Relaxed point defects in Ti8GeSi7 (Pm)

Each is one defect in a periodic cell, named by the atoms that it adds and removes. Nearby atoms may have rearranged, and its site needn't be the most stable one. Unless it was free, the lattice is the bulk crystal's, which may come from another functional.

One Ti vacancy (Ge4Si28Ti31), relaxed in r2SCAN:
63
Lattice="6.5307 7.2871 -5.0015 -13.0615 0 10.003 13.0638 0 0.0031" pbc="T T T"
Si 6.327 5.492 -3.296
Si 12.786 5.443 -3.243
Ti 15.229 5.442 -1.858
Si 13.372 3.639 -1.777
Si 6.819 3.656 -1.8
Ti 8.69 5.43 -1.849
Ti 11.888 1.84 -0.657
Si 3.578 3.633 -0.686
Si 10.1 3.645 -0.716
Ti 5.396 1.836 -0.641
Ti 11.915 5.447 -0.643
Ti 5.393 5.464 -0.647
Ti 1.178 3.663 0.639
Ti 7.696 3.656 0.629
Ti 7.715 0 0.677
Si 2.905 1.775 0.703
Si 9.525 1.829 0.722
Si 3.017 5.469 0.721
Si 9.537 5.469 0.717
Si -0.204 1.795 1.706
Si 6.256 1.844 1.758
Si -0.279 5.451 1.759
Si 6.27 5.484 1.777
Ti -2.12 0 1.859
Ti 4.437 0 1.851
Ti -2.108 3.644 1.881
Ti 4.437 3.649 1.862
Ti 8.699 1.845 3.144
Ti 2.155 5.434 3.132
Ti 8.705 5.426 3.113
Ge 0.355 0 3.222
Ti 2.159 1.857 3.153
Si 0.288 3.631 3.202
Si 6.841 3.648 3.225
Ge 6.863 0 3.27
Si -2.95 0 4.28
Si 3.573 0 4.268
Si 3.57 3.642 4.286
Si -2.953 3.654 4.315
Ti 5.357 5.447 4.344
Ti -1.138 1.823 4.354
Ti 5.384 1.84 4.359
Ti -1.135 5.451 4.361
Ti -5.353 3.624 5.64
Ti 1.165 3.631 5.631
Ti -5.328 0 5.676
Ti 1.185 0 5.671
Si -3.514 1.818 5.723
Si 3.007 1.819 5.719
Si -3.625 5.512 5.704
Si 2.994 5.459 5.723
Si -6.81 1.836 6.76
Si -0.261 1.803 6.779
Ti -8.631 0 6.862
Ti -2.1 0 6.861
Ti -8.639 3.643 6.882
Ti -2.093 3.638 6.864
Ti -4.376 1.853 8.134
Ti 2.174 1.861 8.114
Ge -6.196 0 8.269
Ge 0.396 0 8.429
Si -9.516 0 9.276
Si -2.967 0 9.286

One Ge vacancy (Ge3Si28Ti32, net moment 1.3 μB), relaxed in r2SCAN:
63
Lattice="6.5307 7.2871 -5.0015 -13.0615 0 10.003 13.0638 0 0.0031" pbc="T T T"
Si 12.783 5.448 -3.248
Si 6.303 5.551 -3.129
Ti 8.688 5.443 -1.871
Ti 15.218 5.456 -1.865
Si 13.367 3.648 -1.778
Si 6.835 3.66 -1.794
Ti 5.388 1.847 -0.651
Si 10.102 3.645 -0.727
Si 3.583 3.656 -0.724
Ti 11.93 1.85 -0.605
Ti 5.406 5.46 -0.643
Ti 11.903 5.455 -0.642
Ti 1.166 3.631 0.642
Ti 7.699 3.652 0.633
Ti 1.209 0 0.698
Ti 7.72 0 0.666
Si 3.007 1.83 0.714
Si 9.528 1.824 0.715
Si 3.005 5.471 0.707
Si 9.529 5.46 0.723
Si 6.252 1.839 1.754
Si -0.276 5.447 1.752
Si 6.261 5.453 1.771
Ti -2.124 0 1.851
Ti 4.415 0 1.859
Si -0.227 1.736 1.873
Ti -2.085 3.621 1.851
Ti 4.428 3.651 1.857
Ti 2.157 1.844 3.131
Ti 8.687 1.832 3.136
Ti 2.158 5.441 3.126
Ti 8.693 5.441 3.141
Si 0.304 3.627 3.207
Si 6.836 3.639 3.224
Ge 6.849 0 3.265
Si -2.906 0 4.257
Si 3.518 0 4.267
Si -2.948 3.631 4.278
Si 3.572 3.642 4.275
Ti -1.124 1.827 4.359
Ti 5.372 1.833 4.36
Ti -1.143 5.441 4.351
Ti 5.399 5.438 4.397
Ti 1.167 0 5.644
Ti 1.168 3.635 5.634
Ti -5.365 3.656 5.644
Ti -5.34 0 5.666
Si -3.525 1.816 5.708
Si 2.998 1.827 5.725
Si -3.524 5.457 5.715
Si 2.997 5.463 5.716
Ti -2.099 0 6.849
Si -6.806 1.84 6.754
Si -0.27 1.834 6.773
Ti -8.638 0 6.85
Ti -2.102 3.637 6.858
Ti -8.616 3.666 6.853
Ti -4.372 1.846 8.128
Ti 2.162 1.846 8.143
Ge -6.203 0 8.26
Ge 0.331 0 8.287
Si -9.486 0 9.281
Si -2.946 0 9.28

One Si vacancy (Ge4Si27Ti32, net moment 1.3 μB), relaxed in r2SCAN:
63
Lattice="6.5307 7.2871 -5.0015 -13.0615 0 10.003 13.0638 0 0.0031" pbc="T T T"
Ti 14.259 7.269 -4.342
Si 6.261 5.452 -3.248
Si 12.79 5.467 -3.23
Ti 10.927 7.254 -3.142
Ti 8.693 5.442 -1.858
Ti 15.194 5.479 -1.856
Si 6.838 3.642 -1.793
Si 13.369 3.648 -1.777
Ge 6.86 7.286 -1.73
Ti 5.381 1.845 -0.657
Si 10.104 3.641 -0.705
Si 3.561 3.654 -0.722
Si 10.1 7.285 -0.715
Ti 11.919 1.843 -0.632
Ti 5.387 5.435 -0.634
Ti 11.929 5.468 -0.649
Ti 1.181 3.634 0.638
Ti 7.703 3.652 0.632
Ti 1.17 7.282 0.621
Ti 1.204 0.011 0.673
Si 3.054 1.824 0.73
Si 9.484 1.823 0.74
Si 2.989 5.47 0.725
Si 9.53 5.459 0.725
Ti 7.722 7.282 0.683
Si -0.266 1.838 1.761
Si -0.271 5.446 1.752
Si 6.259 5.43 1.77
Ti -2.098 0.009 1.853
Ti -2.097 3.635 1.862
Ti 4.405 3.67 1.868
Ti 4.428 7.283 1.862
Ge 6.8 0.12 3.133
Ti 2.172 1.84 3.131
Ti 8.721 1.839 3.144
Si 6.796 3.552 3.118
Ti 8.671 5.421 3.142
Ti 2.163 5.451 3.142
Si 0.311 3.645 3.223
Ge 6.857 7.285 3.273
Si -2.951 0 4.282
Si -2.953 3.643 4.288
Si 3.567 3.646 4.289
Si -2.962 7.279 4.277
Ti -1.14 1.842 4.369
Ti 5.37 1.841 4.371
Ti 5.394 5.432 4.355
Ti -1.144 5.456 4.367
Ti -5.374 3.645 5.605
Ti 1.17 3.648 5.649
Si -3.54 1.821 5.722
Si 2.998 1.823 5.724
Si -3.543 5.457 5.724
Si 3.001 5.467 5.727
Si -6.804 1.838 6.749
Si -0.275 1.838 6.77
Ti -8.635 0 6.853
Ti -8.633 3.644 6.861
Ti -2.103 3.647 6.872
Ti -4.371 1.841 8.145
Ti 2.158 1.843 8.144
Ge -6.206 0.002 8.252
Si -2.954 0.004 9.292
